Relaxed crystal structures

YAlO3 (I4/mcm), relaxed in r2SCAN:
{"group": "I4/mcm", "cell": {"a": 5.199, "c": 7.428}, "sites": [["Y", "4b", 0, 0.5, 0.25], ["Al", "4c", 0, 0, 0], ["O", "4a", 0, 0, 0.25], ["O", "8h", 0.1917, 0.6917, 0]]}

LaAlO3 (I4/mcm), relaxed in r2SCAN:
{"group": "I4/mcm", "cell": {"a": 5.353, "c": 7.607}, "sites": [["La", "4b", 0, 0.5, 0.25], ["Al", "4c", 0, 0, 0], ["O", "4a", 0, 0, 0.25], ["O", "8h", 0.225, 0.725, 0]]}

CaSiO3 (I4/mcm), relaxed in r2SCAN:
{"group": "I4/mcm", "cell": {"a": 5.036, "c": 7.181}, "sites": [["Ca", "4b", 0, 0.5, 0.25], ["Si", "4c", 0, 0, 0], ["O", "4a", 0, 0, 0.25], ["O", "8h", 0.229, 0.729, 0]]}

CaSiO3 (I4/mcm), relaxed in PBE:
{"group": "I4/mcm", "cell": {"a": 5.077, "c": 7.276}, "sites": [["Ca", "4b", 0, 0.5, 0.25], ["Si", "4c", 0, 0, 0], ["O", "4a", 0, 0, 0.25], ["O", "8h", 0.2228, 0.7228, 0]]}

CaMnO3 (I4/mcm), relaxed in r2SCAN:
{"group": "I4/mcm", "cell": {"a": 5.21, "c": 7.547}, "sites": [["Ca", "4b", 0, 0.5, 0.25], ["Mn", "4c", 0, 0, 0], ["O", "4a", 0, 0, 0.25], ["O", "8h", 0.1972, 0.6972, 0]]}

CaGeO3 (I4/mcm), relaxed in r2SCAN:
{"group": "I4/mcm", "cell": {"a": 5.211, "c": 7.615}, "sites": [["Ca", "4b", 0, 0.5, 0.25], ["Ge", "4c", 0, 0, 0], ["O", "4a", 0, 0, 0.25], ["O", "8h", 0.1989, 0.6989, 0]]}
